Relaxed structures: R-3m Ge4As2Te7(0001) on R-3 BaSnF6(11-20)

6 cells of Ge4As2Te7(0001) on 3 of BaSnF6(11-20), with [10-10] along [0001]; the film is strained by +2.0% and +2.0% in the plane and −1.6% along its normal. The learned potential PET-MAD placed the film on the substrate, for up to three pairs of terminations. DFT then relaxed up to 6 Å on each side of the interface, with the rest of the substrate held and the rest of the film rigid, and the same atoms of each slab alone.

The interface (12 As, 15 Ba, 90 F, 24 Ge, 15 Sn and 42 Te atoms), relaxed in r2SCAN+rVV10:
198
Lattice="3.6585 6.3382 0 -10.9806 6.3382 0 0 0 53.76" pbc="T T F"
F 0.851 2.129 6.549
F -5.25 8.467 6.549
F -0.37 8.467 6.549
F -6.449 3.863 6.857
F -1.569 3.863 6.857
F -7.67 10.201 6.857
F -3.837 4.99 7.536
F 1.042 4.99 7.536
F -5.059 11.329 7.536
Sn -3.077 3.184 7.9
Sn 1.802 3.184 7.9
Sn -4.299 9.522 7.9
Ba -6.084 6.325 8.122
Ba -1.204 6.325 8.122
Ba -7.305 12.664 8.122
F -2.262 1.412 8.338
F -8.363 7.75 8.338
F -3.484 7.75 8.338
F -4.569 2.666 9.108
F 0.311 2.666 9.108
F -5.79 9.004 9.108
F -2.153 4.037 9.46
F -8.254 10.375 9.46
F -3.374 10.375 9.46
F -9.478 5.479 10.219
F -4.598 5.479 10.219
F 0.281 5.479 10.219
F -0.87 0.502 10.64
F -6.971 6.84 10.64
F -2.091 6.84 10.64
F -9.217 8.132 11.291
F -4.337 8.132 11.291
F 0.543 8.132 11.291
Ba -0.621 3.169 11.656
Sn -8.54 6.334 11.736
Sn -3.66 6.334 11.736
Sn 1.22 6.334 11.736
Ba -6.721 9.507 11.656
Ba -1.842 9.507 11.656
F -2.982 4.525 12.136
F 1.898 4.525 12.136
F -4.203 10.863 12.136
F -5.235 5.825 12.808
F -0.356 5.825 12.808
F -6.456 12.163 12.808
F -1.488 0.873 13.223
F -7.589 7.211 13.223
F -2.71 7.211 13.223
F 0.878 2.297 13.879
F -5.223 8.635 13.879
F -0.343 8.635 13.879
F -6.356 3.682 14.294
F -1.476 3.682 14.294
F -7.577 10.02 14.294
F -8.609 4.983 14.966
F -3.729 4.983 14.966
F 1.15 4.983 14.966
Ba 0 0 15.381
Sn -3.05 3.169 15.381
Sn 1.829 3.169 15.381
Ba -6.101 6.338 15.381
Ba -1.221 6.338 15.381
Sn -4.272 9.507 15.381
F -8.472 7.694 15.796
F -3.593 7.694 15.796
F 1.287 7.694 15.796
F 0.255 2.656 16.468
F -5.846 8.994 16.468
F -0.966 8.994 16.468
F -6.979 4.042 16.883
F -2.099 4.042 16.883
F -8.2 10.38 16.883
F -4.613 5.466 17.539
F 0.267 5.466 17.539
F -5.834 11.804 17.539
F -0.866 0.513 17.954
F -6.967 6.851 17.954
F -2.087 6.851 17.954
F -3.119 1.814 18.626
F -9.22 8.152 18.626
F -4.34 8.152 18.626
Sn -8.543 6.342 19.023
Sn -3.665 6.344 19.027
Sn 1.22 6.345 19.024
Ba -5.483 3.171 19.069
Ba -0.602 3.175 19.074
Ba -6.711 9.508 19.067
F -7.866 4.544 19.463
F -2.985 4.545 19.452
F 1.893 4.544 19.457
F -10.111 5.849 20.122
F -5.235 5.827 20.112
F -0.336 5.845 20.133
F -7.611 7.184 20.546
F -2.708 7.196 20.532
F 2.16 7.194 20.543
F -5.193 8.58 21.188
F -3.944 2.322 21.263
F 0.901 2.33 21.287
F -1.508 3.717 21.596
F -7.631 10.006 21.597
F -2.77 9.973 21.633
F -3.849 4.954 22.346
F -5.079 11.221 22.365
F 1.105 4.97 22.46
Ba -6.171 6.26 22.64
Ba -1.204 6.41 22.643
Ba -0.005 0.026 22.658
Sn -3.006 3.209 22.783
Sn -4.313 9.418 22.752
Sn -9.107 9.498 22.816
F -2.245 1.421 23.198
F -3.529 7.643 23.167
F -8.43 7.656 23.17
F -5.859 8.72 23.73
F 0.352 2.575 23.896
F -0.847 8.924 23.871
F -2.047 4.313 24.098
F -3.436 10.392 24.2
F -8.051 10.463 24.157
Te 1.511 5.305 26.734
Te -5.723 5.356 26.718
Te -9.467 7.132 26.662
Te -2.099 7.195 26.736
Te -1.988 3.003 26.84
Te -5.64 9.419 26.835
As -0.688 0.927 28.182
As -0.678 5.248 28.222
As -7.992 5.252 28.151
As -4.331 7.279 28.212
As -4.139 3.052 28.444
As -7.776 9.455 28.458
Te -3.286 5.153 30.126
Te 0.369 7.33 30.109
Te -6.948 7.354 30.115
Te -6.923 11.486 30.129
Te 0.387 3.073 30.15
Te -3.264 9.433 30.17
Ge -1.849 3.104 31.809
Ge -5.51 5.216 31.809
Ge 1.81 5.216 31.809
Ge -9.17 7.329 31.809
Ge -1.85 7.329 31.809
Ge -5.51 9.442 31.809
Te -0.841 0.958 33.552
Te -4.501 3.07 33.552
Te -8.161 5.183 33.552
Te -0.842 5.183 33.552
Te -4.502 7.296 33.552
Te -8.162 9.409 33.552
Ge 0.582 3.1 35.253
Ge -3.078 5.213 35.253
Ge -6.738 7.325 35.253
Ge 0.582 7.326 35.253
Ge -3.079 9.438 35.253
Ge -6.739 11.551 35.253
Te -2.079 3.073 36.975
Te -5.74 5.186 36.975
Te 1.58 5.186 36.975
Te -9.4 7.298 36.975
Te -2.08 7.298 36.975
Te -5.74 9.411 36.975
Ge -0.628 0.986 38.737
Ge -4.288 3.099 38.737
Ge -7.948 5.212 38.737
Ge -0.628 5.212 38.737
Ge -4.288 7.325 38.737
Ge -7.949 9.437 38.737
Te 0.384 3.078 40.405
Te -3.276 5.19 40.405
Te -6.936 7.303 40.405
Te 0.384 7.303 40.405
Te -3.277 9.416 40.405
Te -6.937 11.529 40.405
Ge -1.825 3.096 42.194
Ge -5.486 5.209 42.194
Ge 1.834 5.209 42.194
Ge -9.146 7.322 42.194
Ge -1.826 7.322 42.194
Ge -5.486 9.434 42.194
Te -0.798 0.966 43.816
Te -4.459 3.079 43.816
Te -8.119 5.191 43.816
Te -0.799 5.191 43.816
Te -4.459 7.304 43.816
Te -8.12 9.417 43.816
As 0.698 3.083 45.668
As -2.962 5.195 45.668
As -6.622 7.308 45.668
As 0.698 7.308 45.668
As -2.963 9.421 45.668
As -6.623 11.534 45.668
Te -2.002 3.074 47.167
Te -5.663 5.187 47.167
Te 1.657 5.187 47.167
Te -9.323 7.3 47.167
Te -2.003 7.3 47.167
Te -5.663 9.412 47.167

The strained slab of R-3m Ge4As2Te7(0001) alone (12 As, 24 Ge and 42 Te atoms), relaxed in r2SCAN+rVV10:
78
Lattice="3.6585 6.3382 0 -10.9806 6.3382 0 0 0 33.6" pbc="T T F"
Te -2.066 3.041 6.607
Te -5.727 5.154 6.607
Te 1.593 5.154 6.607
Te -9.387 7.266 6.607
Te -2.067 7.266 6.607
Te -5.728 9.379 6.607
As -0.617 0.972 8.103
As -4.277 3.084 8.103
As -7.937 5.197 8.103
As -0.618 5.197 8.103
As -4.278 7.31 8.103
As -7.938 9.422 8.103
Te 0.358 3.051 9.934
Te -3.302 5.164 9.934
Te -6.962 7.277 9.934
Te 0.357 7.277 9.934
Te -3.303 9.389 9.934
Te -6.963 11.502 9.934
Ge -1.87 3.074 11.608
Ge -5.53 5.187 11.608
Ge 1.789 5.187 11.608
Ge -9.19 7.299 11.608
Ge -1.871 7.299 11.608
Ge -5.531 9.412 11.608
Te -0.862 0.928 13.351
Te -4.522 3.041 13.351
Te -8.182 5.153 13.351
Te -0.863 5.153 13.351
Te -4.523 7.266 13.351
Te -8.183 9.379 13.351
Ge 0.562 3.07 15.052
Ge -3.099 5.183 15.052
Ge -6.759 7.296 15.052
Ge 0.561 7.296 15.052
Ge -3.099 9.408 15.052
Ge -6.76 11.521 15.052
Te -2.1 3.043 16.774
Te -5.76 5.156 16.774
Te 1.559 5.156 16.774
Te -9.421 7.268 16.774
Te -2.101 7.268 16.774
Te -5.761 9.381 16.774
Ge -0.648 0.957 18.537
Ge -4.308 3.069 18.537
Ge -7.969 5.182 18.537
Ge -0.649 5.182 18.537
Ge -4.309 7.295 18.537
Ge -7.969 9.408 18.537
Te 0.364 3.048 20.204
Te -3.297 5.16 20.204
Te -6.957 7.273 20.204
Te 0.363 7.273 20.204
Te -3.297 9.386 20.204
Te -6.958 11.499 20.204
Ge -1.846 3.066 21.994
Ge -5.506 5.179 21.994
Ge 1.813 5.179 21.994
Ge -9.167 7.292 21.994
Ge -1.847 7.292 21.994
Ge -5.507 9.404 21.994
Te -0.819 0.936 23.615
Te -4.479 3.049 23.615
Te -8.139 5.161 23.615
Te -0.82 5.161 23.615
Te -4.48 7.274 23.615
Te -8.14 9.387 23.615
As 0.678 3.053 25.467
As -2.982 5.165 25.467
As -6.643 7.278 25.467
As 0.677 7.278 25.467
As -2.983 9.391 25.467
As -6.643 11.504 25.467
Te -2.023 3.044 26.966
Te -5.683 5.157 26.966
Te 1.636 5.157 26.966
Te -9.343 7.27 26.966
Te -2.024 7.27 26.966
Te -5.684 9.382 26.966
